Relaxed structures from a DFT study of a free-standing 1.01 nm diameter [110] nanowire of CoSi2 (Fm-3m); 24 atoms per repeat

They can include metastable forms, forms that only their symmetry keeps from distorting, and reference structures, such as a clean host or a free molecule. Many lattices were held, and may come from another functional.

A wire (8 Co and 16 Si atoms), relaxed in PBEsol:
24
Lattice="3.757 0 0 0 21.2 0 0 -10.6 18.3597" pbc="T F F"
Si 1.878 6.138 5.298
Si 0 3.004 5.386
Co 0 7.288 5.931
Co 1.878 4.013 6.002
Si 1.878 1.95 6.811
Si 0 5.159 6.752
Si 1.878 8.289 6.823
Si 0 7.298 8.237
Si 0 0.958 8.279
Si 1.878 4.058 8.302
Co 1.878 1.874 9.026
Co 0 5.14 9.067
Co 1.878 8.379 9.052
Si 1.878 6.246 9.848
Si 0 9.298 9.839
Si 0 2.964 9.856
Si 1.878 1.919 11.264
Si 1.878 8.346 11.333
Si 0 5.076 11.377
Co 0 2.899 12.137
Co 1.878 6.206 12.125
Co 0 9.373 12.06
Si 0 7.253 12.729
Si 1.878 4.074 12.783

A wire (8 Co and 16 Si atoms, spin-polarized), relaxed in r2SCAN:
24
Lattice="3.757 0 0 0 21.2 0 0 -10.6 18.3597" pbc="T F F"
Si 1.878 6.136 5.307
Si 0 3.005 5.383
Co 0 7.291 5.928
Co 1.878 4.015 6.007
Si 1.878 1.97 6.826
Si 0 5.159 6.75
Si 1.878 8.292 6.826
Si 0 7.303 8.23
Si 0 0.954 8.282
Si 1.878 4.068 8.31
Co 1.878 1.878 9.026
Co 0 5.141 9.067
Co 1.878 8.375 9.05
Si 1.878 6.236 9.841
Si 0 9.283 9.841
Si 0 2.962 9.856
Si 1.879 1.926 11.258
Si 1.878 8.331 11.323
Si 0 5.072 11.384
Co 0 2.897 12.139
Co 1.878 6.203 12.121
Co 0 9.375 12.064
Si 0 7.249 12.715
Si 1.878 4.078 12.784
